Relaxed structures: amorphous SiO2/HfO2 with an oxide layer of 75% Dy and 25% Bi

Each slab has the added oxide between SiO2 below and HfO2 above. Learned potentials melted, quenched and relaxed it. DFT then relaxed only its middle, for up to 12 steps.

A slab (Bi2Dy6Hf24O108Si24), relaxed in r2SCAN:
164
Lattice="10.5 0 0 0 10.5 0 0 0 30" pbc="T T F"
O 2.996 5.014 5.382
O 5.246 6.572 5.722
O 5.366 3.873 5.783
Si 4.455 5.193 6.085
O 0.257 4.085 6.346
O 7.318 8.254 6.317
Si 1.819 4.564 6.449
O 7.016 1.911 6.521
O 10.146 8.079 6.671
Si 5.887 7.631 6.807
O 3.101 0.407 6.903
Si 5.922 2.995 7.043
O 2.465 3.141 6.97
O 1.563 6.036 7.113
O 4.772 8.794 7.06
Si 8.675 8.676 7.155
O 8.685 10.321 7.204
O 2.119 8.527 7.489
Si 8.118 1.306 7.555
Si 0.922 7.451 7.552
Si 3.418 9.474 7.636
Si 3.167 1.871 7.651
O 9.255 2.443 7.666
O 4.248 5.209 7.742
O 4.739 2.2 7.799
Si 10.026 3.853 7.8
O 6.521 4.073 8.134
O 9.201 5.213 8.2
O 6.17 6.789 8.181
O 8.483 7.932 8.58
Si 5.619 5.339 8.653
O 7.323 1.287 8.97
O 0.644 3.569 8.953
O 0.328 7.123 9.045
O 2.486 1.594 9.106
Si 9.276 6.598 9.099
O 3.622 9.763 9.239
Si 3.464 0.664 10.061
O 5.533 5.138 10.231
O 4.922 1.341 10.3
Si 6.551 1.241 10.421
Si 0.561 3.216 10.504
O 8.876 6.453 10.647
O 10.296 1.816 10.849
O 2.036 3.279 11.152
O 10.205 4.362 11.206
O 6.735 10.353 11.306
O 7.153 2.386 11.384
O 2.73 0.443 11.475
Si 9.792 5.78 11.799
Si 5.447 5.248 11.852
O 3.966 4.68 12.235
O 0.64 6.658 12.182
O 5.615 6.742 12.305
Si 9.868 1.462 12.383
Si 2.722 3.757 12.525
O 8.992 0.111 12.587
O 6.346 4.207 12.795
Si 7.369 10.41 12.811
Si 2.343 0.956 12.96
O 9.015 2.697 13.037
Si 7.304 2.83 13.046
O 8.947 5.645 13.14
O 0.763 1.258 13.169
O 3.097 2.379 13.321
O 1.687 4.63 13.434
Si 1.588 6.295 13.478
O 6.844 1.271 13.643
O 2.91 7.154 13.644
Dy 4.869 8.216 13.653
O 7.005 9.171 13.749
O 2.768 10.234 13.905
Bi 9.508 7.94 14.439
O 7.429 3.382 14.763
Bi 9.313 4.439 14.942
O 0.763 6.595 14.87
O 5.411 6.928 15.191
Dy 5.494 4.681 15.332
O 8.57 6.413 15.574
Si 2.703 10.193 15.594
O 3.355 5.008 15.658
O 3.893 9.102 15.777
O 2.724 1.227 16.017
Dy 2.809 7.143 16.133
O 1.421 9.297 16.141
Dy 7.017 1.096 16.245
O 9.133 9.055 16.2
O 0.073 2.666 16.277
Dy 2.231 3.304 16.311
Dy 7.002 7.624 16.538
O 5.401 2.491 16.56
O 6.259 9.727 16.951
O 6.277 5.428 17.134
Hf 0.083 9.067 17.697
O 1.078 7.212 17.779
O 8.508 1.159 17.905
O 1.045 4.207 18.105
Hf 10.185 2.359 18.175
O 3.582 3.987 18.21
O 3.715 7.212 18.199
O 0.59 0.472 18.251
O 8.982 4.202 18.254
O 9.011 7.486 18.318
O 3.605 0.456 18.416
Hf 4.747 2.287 18.473
O 6.128 7.623 18.538
Hf 10.308 5.812 18.639
Hf 5.183 9.519 18.702
Hf 5.177 5.697 18.762
O 6.115 0.909 18.955
O 6.017 3.647 19.227
O 1.275 9.074 19.595
Hf 2.135 0.463 19.766
Hf 7.907 0.475 19.825
O 1.142 2.315 19.791
Hf 2.325 4.016 19.842
Hf 2.476 7.477 19.786
Hf 7.784 4.164 19.89
Hf 7.712 7.643 19.892
O 1.225 5.834 20.075
O 6.632 5.872 20.148
O 6.592 9.369 20.147
O 9.074 9.375 20.223
O 3.657 2.331 20.304
O 8.807 2.319 20.274
O 3.764 5.695 20.334
O 9.099 5.814 20.324
O 3.767 9.159 20.283
O 2.583 0.556 21.968
O 7.834 0.556 21.957
O 2.584 4.034 21.967
O 7.835 4.033 21.959
O 2.597 7.544 21.963
O 7.848 7.544 21.954
O 5.112 0.546 22.163
O 10.364 0.546 22.164
O 5.113 4.04 22.163
O 10.365 4.039 22.165
O 5.123 7.544 22.151
O 10.375 7.543 22.154
Hf 9.248 2.292 22.447
Hf 4.008 5.792 22.445
Hf 9.261 5.791 22.441
Hf 4.008 9.294 22.447
Hf 9.261 9.293 22.439
Hf 3.996 2.293 22.454
Hf 6.591 0.545 23.546
Hf 6.591 4.039 23.547
Hf 1.346 7.541 23.548
Hf 6.598 7.542 23.539
Hf 1.338 0.544 23.555
Hf 1.34 4.039 23.554
O 2.634 2.295 23.936
O 7.885 2.294 23.927
O 2.642 5.792 23.918
O 7.893 5.791 23.909
O 2.642 9.295 23.919
O 7.893 9.296 23.908
O 0.19 2.292 23.977
O 5.443 2.294 23.976
O 0.201 5.795 23.972
O 5.453 5.797 23.967
O 0.2 9.289 23.97
O 5.454 9.29 23.969

A slab (Bi2Dy6Hf24O108Si24), relaxed in r2SCAN:
164
Lattice="10.5 0 0 0 10.5 0 0 0 30" pbc="T T F"
O 10.183 8.895 5.484
O 0.717 1.18 5.707
O 10.373 3.712 5.833
O 9.416 6.224 5.755
O 7.665 4.291 6.105
O 4.187 0.811 6.202
O 5.076 3.48 6.247
Si 0.645 10.102 6.179
Si 9.2 7.764 6.25
O 7.568 8.087 6.304
O 2.205 9.547 6.335
O 2.51 2.918 6.384
Si 9.216 4.729 6.409
Si 0.905 2.618 6.51
O 4.89 8.663 6.657
Si 3.995 2.358 6.776
O 5.842 6.102 6.815
Si 6.223 4.49 6.853
Si 3.746 9.859 6.876
Si 6.169 7.696 7.113
O 10.27 10.38 7.513
O 9.73 7.758 7.785
O 9.373 4.705 8.039
O 0.59 2.769 8.13
O 4.166 2.169 8.396
O 6.368 3.982 8.381
Si 9.988 9.17 8.526
O 3.679 10.112 8.496
O 6.127 0.39 8.678
O 6.428 7.874 8.736
Si 10.389 3.931 9.052
O 0.977 9.071 9.147
Si 4.596 0.791 9.159
O 8.571 9.499 9.204
O 0.952 5.012 9.574
Si 7.421 0.072 9.659
O 8.171 1.479 9.913
Si 5.98 4.268 9.926
O 5.733 5.816 10.088
Si 6.444 7.242 10.237
O 9.766 3.369 10.393
O 4.705 3.571 10.63
O 4.513 0.848 10.746
Si 1.317 8.673 10.699
O 7.243 3.815 10.824
Si 8.402 2.718 10.888
Si 1.302 5.592 11.03
O 7.849 7.127 11.017
O 0.765 7.155 10.985
O 5.342 8.076 11.049
O 2.869 8.784 11.008
O 6.84 10.176 11.131
O 2.886 5.414 11.202
Si 3.529 3.955 11.667
O 2.278 2.956 11.762
O 0.449 9.488 11.84
Si 5.522 0.275 11.876
Si 4.095 8.349 11.997
O 0.413 5.136 12.339
O 8.628 2.419 12.456
Dy 9.217 6.641 12.553
O 5.993 1.482 12.835
O 4.631 9.74 12.771
O 3.718 7.195 12.994
O 3.922 4.125 13.259
Si 0.592 9.318 13.466
Dy 1.58 3.592 13.678
O 8.157 4.782 13.817
Si 8.586 3.173 13.871
O 0.22 7.754 13.925
O 2.101 9.417 14.002
O 10.078 10.259 14.283
Si 6.295 1.347 14.431
O 10.042 3.123 14.52
O 8.085 7.204 14.527
Dy 2.525 7.257 14.712
O 6.669 10.319 14.732
O 7.482 2.42 14.804
O 1.941 1.81 14.877
Si 7.679 5.742 15.131
O 4.947 1.866 15.171
Dy 3.404 0.144 15.296
Dy 4.542 4.018 15.329
O 2.457 4.931 15.52
O 4.132 8.421 15.507
O 6.164 5.464 15.564
Bi 0.087 1.212 15.744
Bi 6.106 8.743 15.995
Dy 9.788 7.85 16.175
O 8.735 5.624 16.366
O 1.335 6.989 16.67
O 1.731 10.46 16.783
O 5.063 10.306 16.968
O 9.046 9.733 17.097
Hf 2.068 5.358 17.523
O 4.022 4.279 17.55
O 0.182 4.536 18.164
O 7.051 4.077 18.325
O 9.781 7.164 18.289
Hf 8.78 5.36 18.429
O 3.611 6.594 18.409
O 6.97 6.666 18.4
O 3.549 1.629 18.494
O 0.043 1.678 18.46
Hf 5.383 5.305 18.621
Hf 1.811 0.432 18.683
O 7.069 1.124 18.652
Hf 8.982 0.213 18.808
Hf 5.118 0.287 18.839
O 3.209 9.659 19.327
O 0.366 9.73 19.386
O 5.557 9.01 19.61
O 2.06 4.146 19.702
Hf 0.221 3.119 19.879
Hf 7.141 2.753 19.951
O 8.893 3.975 19.996
Hf 3.607 7.835 19.963
Hf 10.368 7.933 20.005
O 8.502 9.161 19.972
Hf 3.552 2.906 20.055
O 5.267 3.998 20.119
Hf 7.061 7.796 20.055
O 1.726 7.12 20.398
O 5.287 1.508 20.524
O 8.809 1.523 20.512
O 1.79 1.649 20.487
O 5.276 6.626 20.479
O 8.768 6.597 20.511
O 0.035 2.698 22.142
O 3.529 2.696 22.14
O 7.029 2.693 22.14
O 0.04 7.948 22.139
O 3.528 7.945 22.138
O 7.032 7.942 22.136
O 0.031 0.168 22.338
O 3.53 0.168 22.34
O 7.029 0.166 22.334
O 0.029 5.418 22.333
O 3.526 5.418 22.337
O 7.028 5.415 22.333
Hf 1.78 1.283 22.626
Hf 5.279 1.282 22.625
Hf 8.779 1.28 22.625
Hf 1.778 6.535 22.622
Hf 5.277 6.53 22.619
Hf 8.778 6.53 22.621
Hf 0.029 3.947 23.725
Hf 3.525 3.945 23.725
Hf 7.026 3.944 23.725
Hf 0.032 9.196 23.727
Hf 3.53 9.194 23.725
Hf 7.029 9.192 23.723
O 5.277 2.649 24.098
O 8.775 2.649 24.096
O 1.779 2.654 24.098
O 5.277 5.09 24.146
O 8.777 5.091 24.148
O 1.779 7.902 24.099
O 5.28 7.897 24.092
O 8.78 7.899 24.092
O 1.775 5.096 24.152
O 1.781 10.344 24.155
O 5.281 10.339 24.15
O 8.778 10.34 24.151

A slab (Bi2Dy6Hf24O108Si24), relaxed in r2SCAN:
164
Lattice="10.5 0 0 0 10.5 0 0 0 29" pbc="T T F"
O 1.71 0.561 5.088
O 2.025 3.406 5.215
O 8.828 3.955 5.526
O 2.77 6.049 5.478
O 9.518 6.581 5.468
O 4.935 7.755 5.591
O 2.35 8.626 5.596
O 10.242 9.147 5.561
Si 1.447 2 5.809
O 10.325 1.927 5.931
Si 1.227 9.735 5.931
O 7.623 1.511 6.036
Si 3.375 7.465 6.046
O 7.717 8.217 6.142
Si 2.111 4.739 6.191
Si 9.323 7.994 6.25
Si 8.882 2.516 6.303
Si 9.522 5.212 6.31
Si 6.15 8.318 6.562
O 0.576 4.932 6.69
O 5.924 9.937 6.654
Si 6.875 0.625 7.202
O 2.175 1.933 7.266
O 3.033 4.495 7.487
O 1.116 10.161 7.521
O 8.635 5.38 7.678
O 3.365 7.484 7.671
O 9.944 7.774 7.756
O 8.842 2.826 7.901
O 5.944 7.46 7.942
O 8.086 10.448 8.047
O 5.98 1.523 8.195
Si 1.67 0.915 8.418
Si 8.258 4.146 8.653
Si 4.543 7.228 8.761
O 6.67 3.954 8.876
Si 3.477 4.408 9.011
O 0.49 1.65 9.229
O 4.284 3.052 9.194
Si 5.822 2.662 9.315
O 4.394 5.702 9.313
Si 10.206 8.063 9.318
O 2.671 0.319 9.55
Si 8.052 10.17 9.697
O 1.045 8.865 9.799
O 8.916 8.825 9.908
O 4.23 8.115 10.049
O 8.923 4.285 10.114
O 10.423 6.661 10.068
O 2.338 4.194 10.185
O 6.64 10.032 10.445
O 8.852 0.866 10.495
Si 10.358 1.379 10.685
Si 1.889 9.928 10.686
O 6.218 2.285 10.819
O 2.188 6.792 11.425
O 0.784 0.313 11.486
Si 3.479 7.765 11.459
O 10.409 2.709 11.587
Si 2.734 3.457 11.583
Si 9.478 4.046 11.596
Si 0.566 6.664 11.568
O 3.356 2.045 11.71
O 2.883 9.268 11.782
Bi 5.6 0.681 11.945
O 0.016 5.196 12.108
O 4.596 7.172 12.421
O 10.384 7.609 12.65
O 8.376 3.999 12.768
O 2.673 4.392 12.832
O 7.284 1.116 13.381
O 7.14 6.977 13.417
Si 5.586 7.248 13.721
Bi 8.842 10.038 13.712
Dy 9.129 6.2 13.906
O 9.841 1.268 14.379
Hf 8.323 2.658 14.396
O 5.297 8.673 14.425
Dy 3.636 3.911 14.687
O 4.971 6.086 14.776
O 3.878 1.772 14.896
O 9.785 4.181 14.957
O 6.383 3.583 15.09
O 10.142 7.587 15.499
O 8.091 9.471 15.57
O 1.688 3.293 15.654
Dy 2.021 0.984 15.8
O 8.076 6.047 15.933
O 2.273 9.15 16.003
O 7.902 1.925 16.248
Si 0.379 4.111 16.157
Hf 6.231 5.282 16.218
Dy 5.502 1.804 16.4
Dy 4.502 8.56 16.368
Hf 8.38 7.942 16.683
O 4.303 4.321 16.802
Hf 1.141 7.7 16.845
O 0.8 5.52 16.926
O 6.177 7.213 17.104
O 5.722 10.232 17.107
O 3.351 1.247 17.432
O 10.122 3.356 17.397
O 10.378 0.545 17.592
O 3.151 6.904 17.564
Hf 8.846 1.857 17.967
O 10.008 8.214 17.954
O 6.558 4.902 18.232
O 6.679 1.823 18.453
Hf 3.364 4.833 18.534
O 7.598 8.572 18.637
O 1.715 8.836 18.757
O 1.959 3.49 18.892
Hf 6.349 10.209 18.959
Dy 10.291 4.816 19.111
Hf 6.58 6.895 19.148
Hf 10.434 9.886 19.146
O 5.021 8.572 19.212
Hf 3.064 1.805 19.283
O 8.603 3.294 19.424
O 4.538 3.372 19.375
Hf 3.179 7.756 19.431
O 8.534 0.369 19.582
Hf 6.604 3.431 19.611
O 1.735 6.03 19.705
O 1.413 0.68 19.827
O 8.346 6.012 19.789
O 4.685 6.056 19.759
O 4.776 0.672 19.857
O 3.147 2.088 21.418
O 6.648 2.095 21.423
O 10.141 2.092 21.412
O 3.156 7.336 21.413
O 6.663 7.343 21.417
O 10.146 7.338 21.408
O 3.153 4.809 21.614
O 6.652 4.816 21.62
O 10.151 4.809 21.61
O 3.155 10.061 21.605
O 6.653 10.065 21.613
O 10.149 10.064 21.602
Hf 1.4 0.676 21.891
Hf 4.903 0.679 21.904
Hf 8.4 0.683 21.897
Hf 1.402 5.922 21.895
Hf 4.903 5.927 21.902
Hf 8.405 5.931 21.899
Hf 3.148 3.338 23.006
Hf 6.649 3.345 23.01
Hf 10.148 3.339 23.002
Hf 3.154 8.59 22.996
Hf 6.658 8.593 23.002
Hf 10.152 8.592 22.992
O 1.393 2.042 23.367
O 4.895 2.045 23.38
O 8.401 2.05 23.375
O 1.399 4.486 23.429
O 4.897 4.488 23.434
O 8.402 4.493 23.431
O 1.402 7.295 23.361
O 4.908 7.296 23.372
O 8.412 7.299 23.374
O 1.403 9.736 23.417
O 4.903 9.736 23.426
O 8.405 9.743 23.424

A slab (Bi2Dy6Hf24O108Si24), relaxed in r2SCAN:
164
Lattice="10.5 0 0 0 10.5 0 0 0 29" pbc="T T F"
O 8.546 9.016 5.15
O 9.991 1.163 5.347
O 8.214 6.169 5.38
O 1.482 3.083 5.775
O 9.409 3.753 5.793
Si 7.879 7.685 5.913
Si 9.007 10.452 5.902
O 6.736 4.058 5.976
O 7.59 0.715 6.118
Si 10.462 2.546 6.136
O 2.165 5.665 6.059
O 6.249 7.796 6.069
Si 8.198 4.75 6.223
O 4.088 3.887 6.396
O 3.49 7.952 6.362
Si 2.477 4.132 6.543
O 5.176 10.099 6.585
Si 4.969 8.501 6.807
Si 5.566 3.624 7.024
Si 2.273 7.023 6.957
O 0.841 7.789 7.006
Si 6.334 0.602 7.137
O 9.816 9.944 7.226
O 5.664 2.043 7.337
O 8.616 7.689 7.351
O 10.492 2.224 7.719
Si 10.016 8.405 7.727
O 8.33 4.993 7.839
O 2.137 4.033 8.128
O 5.89 4.426 8.423
O 4.992 8.235 8.396
O 6.987 0.029 8.502
O 2.608 6.528 8.482
Si 0.759 1.912 9.082
Si 7.31 4.896 9.103
O 2.393 1.744 9.194
Si 1.986 5.207 9.237
O 0.352 5.29 9.394
O 10.075 8.333 9.351
O 3.187 9.705 9.393
O 0.575 0.372 9.686
Si 4.454 8.762 9.811
Si 2.244 0.322 10.033
O 6.909 6.171 10.03
Si 6.871 0.076 10.117
O 8.388 4.084 10.058
O 0.129 2.807 10.315
Si 9.969 4.336 10.376
O 5.693 9.535 10.499
O 2.663 4.724 10.593
O 8.357 10.111 10.58
Si 9.403 8.863 10.725
O 6.554 1.499 10.771
O 3.91 7.702 10.894
O 4.655 3.137 11.431
O 8.502 7.707 11.472
O 2.254 0.384 11.61
Si 7.278 6.628 11.557
O 10.233 4.954 11.825
Si 3.509 4.184 11.909
O 10.398 9.306 11.902
Si 5.636 1.987 12.077
Dy 0.118 1.017 12.241
Si 4.455 7.12 12.326
O 6.068 7.38 12.306
O 4.259 5.538 12.41
O 7.777 5.413 12.474
O 4.859 0.733 12.674
O 2.629 3.566 13.089
Si 9.274 5.171 13.131
O 6.616 2.638 13.18
O 3.727 7.87 13.562
Dy 3.186 10.322 13.556
O 9.194 0.493 13.779
Dy 9.159 8.82 13.83
O 9.32 3.76 13.909
O 9.64 6.522 13.949
O 1.242 0.83 14.024
Hf 7.595 3.082 14.822
Dy 2.87 3.283 15.225
O 3.689 1.264 15.279
Hf 10.306 0.856 15.538
O 7.621 5.045 15.486
O 4.147 5.156 15.523
O 7.821 8.366 15.502
Hf 3.457 7.08 15.599
O 10.428 9.231 15.597
O 3.287 9.28 15.713
O 1.654 6.259 15.8
O 8.495 1.78 16.023
Dy 9.053 6.58 16.1
O 1.07 2.37 16.217
O 5.993 2.877 16.167
Si 3.882 0.134 16.398
O 5.346 7.432 16.405
Bi 5.938 5.12 16.845
O 5.441 0.027 16.853
Hf 6.67 8.759 17.109
O 0.148 0.4 17.633
Bi 1.071 8.848 17.556
Hf 6.842 1.763 17.712
O 2.99 0.39 17.769
O 2.926 3.55 17.78
O 3.125 7.107 17.764
Dy 1.62 5.444 17.868
O 10.334 6.768 17.939
O 7.702 7.188 17.868
O 7.816 10.438 17.881
O 7.708 3.534 18.02
Hf 1.294 2.086 18.275
O 0.209 3.859 18.394
O 5.186 1.903 19.008
O 5.246 8.853 19.001
O 5.113 5.339 19.241
O 10.351 8.898 19.339
Hf 9.188 0.087 19.414
Hf 8.974 7.263 19.448
Hf 4.11 0.001 19.479
Hf 9.049 3.497 19.462
Hf 4.036 3.629 19.473
Hf 4.13 7.152 19.455
O 10.365 1.775 19.69
O 7.85 1.759 19.862
O 2.7 1.885 19.907
O 2.653 5.376 19.913
O 2.848 8.925 19.92
O 8.36 5.376 19.965
O 7.936 8.899 20.015
O 3.891 0.112 21.565
O 9.143 0.114 21.574
O 3.89 3.616 21.567
O 9.14 3.617 21.574
O 3.892 7.114 21.565
O 9.143 7.113 21.573
O 1.363 0.119 21.765
O 6.615 0.121 21.765
O 1.362 3.619 21.762
O 6.615 3.62 21.765
O 1.365 7.118 21.764
O 6.616 7.12 21.767
Hf 2.478 1.87 22.05
Hf 7.73 1.87 22.057
Hf 2.479 5.369 22.05
Hf 7.73 5.37 22.059
Hf 2.48 8.868 22.05
Hf 7.731 8.87 22.058
Hf 5.142 0.118 23.15
Hf 10.395 0.118 23.157
Hf 5.143 3.618 23.151
Hf 10.395 3.618 23.156
Hf 5.143 7.119 23.152
Hf 10.395 7.118 23.156
O 3.848 1.867 23.52
O 9.099 1.87 23.53
O 3.85 5.37 23.522
O 9.1 5.37 23.532
O 3.849 8.866 23.523
O 9.101 8.866 23.531
O 1.041 1.87 23.578
O 6.289 1.869 23.578
O 1.043 5.368 23.577
O 6.29 5.368 23.579
O 1.042 8.87 23.577
O 6.289 8.871 23.578

A slab (Bi2Dy6Hf24O108Si24), relaxed in r2SCAN:
164
Lattice="10.5 0 0 0 10.5 0 0 0 30" pbc="T T F"
O 1.194 2.421 5.491
O 9.444 0.815 5.85
O 3.773 2.955 5.916
O 1.853 4.984 5.873
O 1.628 7.661 5.968
O 5.391 8.342 6.124
O 7.312 9.922 6.149
Si 2.246 3.444 6.208
O 3.962 6.274 6.194
O 5.031 0.62 6.264
Si 0.433 1.247 6.312
O 1.341 10.381 6.269
O 9.752 8.802 6.439
Si 2.404 6.354 6.563
O 6.418 5.698 6.695
Si 0.856 8.887 6.707
Si 5.823 9.786 6.738
Si 8.786 10.09 6.702
Si 4.861 2.137 6.823
O 6.269 3.005 6.835
Si 5.295 6.881 6.838
Si 6.443 4.4 7.687
O 0.125 1.775 7.816
O 2.088 3.343 7.807
O 2.34 6.485 8.192
O 1.108 8.76 8.304
O 8.699 10.322 8.317
O 4.353 1.982 8.374
O 5.27 7.155 8.44
O 5.719 9.681 8.367
O 5.158 4.375 8.683
O 7.704 4.504 8.719
Si 0.986 2.712 8.796
Si 1.553 7.498 9.206
Si 5.941 8.342 9.296
O 0.121 3.906 9.443
Si 4.508 3.123 9.544
O 0.294 6.602 9.677
O 7.524 8.496 9.781
Si 8.322 9.948 9.797
O 1.253 1.598 9.961
O 7.314 0.561 10.371
O 3.223 3.643 10.394
Si 7.826 4.691 10.373
Si 0.168 5.179 10.435
O 2.371 7.758 10.544
O 5.046 8.466 10.621
O 9.762 10.045 10.56
O 5.434 2.451 10.706
O 7.86 3.157 10.876
Si 0.538 0.539 10.967
O 9.185 5.272 10.992
Si 6.906 1.908 11.144
O 6.792 5.739 11.123
O 1.718 10.011 11.357
O 1.269 4.893 11.593
Si 2.573 3.934 11.896
Si 2.015 8.545 11.929
Si 4.929 8.653 12.199
O 10.498 1.307 12.274
O 2.251 2.537 12.64
O 5.211 10.17 12.629
O 6.997 1.575 12.71
Si 7.042 6.36 12.675
O 3.42 8.324 12.763
O 3.492 4.797 12.912
O 0.936 7.883 12.933
O 8.409 7.156 12.999
O 5.871 7.563 12.959
Bi 9.377 8.994 13.39
Si 1.094 1.667 13.493
Si 6.162 0.533 13.67
O 6.746 5.165 13.682
O 1.637 0.245 13.996
Dy 5.164 3.857 14.072
Dy 2.302 6.419 14.418
O 7.066 9.888 14.371
O 5.339 1.63 14.529
O 0.396 2.57 14.582
O 4.35 6.421 15.25
O 9.99 8.827 15.34
Dy 5.694 8.283 15.36
O 2.136 4.803 15.773
Dy 2.105 9.71 15.831
O 4.3 9.791 15.751
O 4.796 3.698 16.174
O 2.12 7.524 16.424
Dy 0.532 3.373 16.52
Dy 4.534 1.466 16.647
O 2.272 1.122 16.701
O 9.016 3.938 16.719
Hf 3.816 5.304 16.846
O 7.278 7.841 16.788
Hf 8.92 9.033 17.029
O 8.041 0.204 17.137
Bi 7.406 4.17 17.938
O 5.263 6.082 18.212
O 0.129 9.233 18.175
O 6.083 1.994 18.321
O 0.19 6.19 18.331
O 0.483 2.21 18.422
O 3.498 2.368 18.418
O 2.774 5.701 18.495
Hf 1.735 7.479 18.493
O 5.569 9.395 18.546
O 2.695 9.493 18.482
Hf 2.079 0.957 18.759
Hf 6.635 7.485 18.791
Hf 7.036 0.351 18.948
O 8.011 6.158 19.18
O 8.176 8.899 19.151
O 8.677 3.779 19.572
O 8.691 0.777 20.011
Hf 9.818 5.703 19.988
Hf 9.966 2.415 20.11
Hf 4.629 2.494 20.099
Hf 4.176 5.665 20.149
O 3.137 7.576 20.124
Hf 4.191 9.342 20.09
Hf 9.891 9.5 20.095
O 3.377 0.697 20.322
O 0.692 0.56 20.478
O 3.309 3.986 20.467
O 5.806 4.186 20.465
O 0.304 7.653 20.466
O 5.879 0.611 20.603
O 0.473 4.144 20.605
O 5.722 7.639 20.561
O 4.628 2.379 22.209
O 9.878 2.38 22.207
O 4.627 5.882 22.207
O 9.877 5.882 22.206
O 4.627 9.379 22.206
O 9.877 9.382 22.205
O 1.906 2.373 22.403
O 7.155 2.374 22.404
O 1.905 5.872 22.403
O 7.156 5.872 22.405
O 1.905 9.373 22.403
O 7.155 9.373 22.402
Hf 0.792 0.623 22.692
Hf 6.042 0.623 22.691
Hf 0.793 4.123 22.691
Hf 6.043 4.125 22.692
Hf 0.793 7.623 22.689
Hf 6.043 7.623 22.691
Hf 3.378 2.372 23.793
Hf 8.629 2.374 23.793
Hf 3.378 5.872 23.792
Hf 8.629 5.873 23.791
Hf 3.379 9.371 23.791
Hf 8.629 9.373 23.792
O 2.233 0.622 24.217
O 4.674 0.625 24.163
O 7.483 0.623 24.216
O 9.924 0.628 24.165
O 2.232 4.122 24.218
O 4.673 4.127 24.164
O 7.483 4.123 24.22
O 9.924 4.128 24.161
O 2.233 7.622 24.215
O 4.674 7.628 24.164
O 7.484 7.623 24.217
O 9.924 7.628 24.162

A slab (Bi2Dy6Hf24O108Si24), relaxed in r2SCAN:
164
Lattice="10.5 0 0 0 10.5 0 0 0 29" pbc="T T F"
O 4.05 3.231 5.046
O 6.595 4.036 5.119
O 1.349 4.02 5.299
O 7.47 6.649 5.309
O 6.12 1.372 5.456
O 3.249 5.728 5.529
O 5.039 7.69 5.464
Si 5.555 2.891 5.631
O 9.084 4.483 5.717
O 6.96 9.418 5.666
Si 2.902 4.169 5.779
Si 7.578 5.099 5.883
Si 6.583 7.89 5.946
O 8.576 0.774 6.137
Si 0.034 3.964 6.283
Si 3.808 7.034 6.293
Si 7.029 0.372 6.392
O 2.605 8.134 6.403
O 0.534 10.145 6.635
O 0.008 2.388 6.671
Si 9.966 0.881 6.947
O 5.448 2.96 7.237
Si 1.488 8.949 7.289
O 2.979 3.756 7.37
O 6.995 5.216 7.418
O 0.316 5.029 7.475
O 6.71 7.757 7.57
O 4.504 6.445 7.667
O 0.514 7.755 7.845
O 6.599 0.377 8.016
Si 6.077 6.374 8.137
Si 4.164 3.02 8.194
O 2.411 9.719 8.374
O 9.461 0.794 8.477
Si 0.559 6.25 8.486
O 3.743 1.508 8.603
O 4.934 9.51 9.169
Si 3.601 10.458 9.177
O 9.476 6.545 9.287
Si 6.486 9.987 9.381
O 4.351 3.914 9.48
O 1.577 5.846 9.623
O 7.627 8.835 9.639
O 5.939 6.103 9.708
O 10.392 3.163 9.847
Si 10.003 1.583 9.876
Si 8.748 7.762 10.257
O 0.829 0.811 10.367
Si 5.266 4.836 10.48
O 6.469 0.511 10.671
Bi 8.695 4.675 10.67
O 3.271 0.033 10.751
O 8.842 1.472 11.026
O 6.466 3.885 10.98
Dy 1.915 4.331 11.174
O 9.758 8.569 11.193
O 7.977 6.75 11.314
Si 2.002 0.728 11.478
O 4.159 4.906 11.645
Si 7.577 0.861 11.847
O 2.55 2.215 11.908
O 10.254 4.88 12.198
Dy 4.961 2.895 12.489
O 1.46 10.168 12.589
O 7.857 10.049 12.711
O 7.005 1.971 12.909
Bi 8.687 8.206 13.12
O 2.158 4.86 13.347
O 0.669 7.575 13.628
O 6.166 4.627 13.693
Si 1.52 9.015 13.733
Hf 0.484 5.519 13.897
O 3.076 8.638 13.885
O 4.596 2.412 14.519
Si 5.92 5.844 14.721
O 4.455 6.574 14.699
Dy 7.252 3.098 14.926
O 7.067 6.93 14.912
O 0.913 9.761 15.017
Si 3.931 8.066 15.144
O 9.142 4.456 15.204
O 5.182 9.085 15.341
O 8.675 9.343 15.284
Dy 3.173 3.689 15.52
O 1.048 4.283 15.504
O 9.745 2.013 15.624
Hf 9.966 0.048 16.047
Dy 4.541 0.578 16.024
Si 10.183 3.537 16.06
O 5.742 4.844 16.114
O 2.485 1.696 16.152
O 6.433 1.69 16.284
O 2.981 8.118 16.447
Dy 7.107 8.489 16.558
O 3.448 5.502 17.112
Si 5.03 5.56 17.442
O 0.232 3.538 17.628
O 5.671 7.023 17.658
O 0.725 10.256 17.686
O 5.935 10.127 17.791
O 8.654 10.45 17.762
O 8.171 3.082 17.866
O 3.327 10.436 17.917
O 3.037 3.253 17.962
O 1.023 6.811 18.036
O 8.315 7.103 18.018
Hf 7.131 1.348 18.141
Hf 1.993 1.466 18.131
Hf 1.993 8.639 18.148
Hf 1.772 4.976 18.379
O 5.479 4.785 18.804
O 5.534 1.672 19.342
O 0.265 1.649 19.356
Hf 9.414 3.344 19.387
Hf 9.806 6.905 19.441
Hf 6.804 6.925 19.451
Hf 4.675 10.054 19.513
Hf 9.753 10.364 19.498
Hf 4.301 3.273 19.592
O 0.164 5.002 19.644
O 0.348 8.666 19.579
O 3.055 8.74 19.804
O 3.008 1.616 19.945
O 5.745 8.501 19.936
O 8.293 1.481 19.955
O 2.928 4.881 19.956
O 8.13 5.277 19.976
O 8.32 8.407 20.035
O 4.247 3.317 21.609
O 9.496 3.318 21.604
O 4.244 6.815 21.602
O 9.494 6.816 21.597
O 4.249 10.321 21.608
O 9.498 10.321 21.601
O 1.716 3.318 21.803
O 6.965 3.315 21.801
O 1.713 6.818 21.792
O 6.964 6.817 21.791
O 1.719 10.32 21.802
O 6.966 10.316 21.799
Hf 2.833 1.57 22.093
Hf 8.082 1.567 22.086
Hf 2.83 5.069 22.087
Hf 8.08 5.067 22.08
Hf 2.83 8.567 22.084
Hf 8.08 8.566 22.078
Hf 0.241 3.318 23.192
Hf 5.494 3.316 23.194
Hf 0.241 6.817 23.184
Hf 5.493 6.815 23.187
Hf 0.244 10.317 23.189
Hf 5.495 10.314 23.193
O 1.387 1.568 23.616
O 4.196 1.57 23.573
O 6.639 1.564 23.613
O 9.444 1.569 23.564
O 1.386 5.07 23.61
O 4.194 5.07 23.564
O 6.638 5.068 23.608
O 9.443 5.072 23.56
O 1.388 8.564 23.609
O 4.196 8.566 23.559
O 6.639 8.563 23.609
O 9.445 8.568 23.554
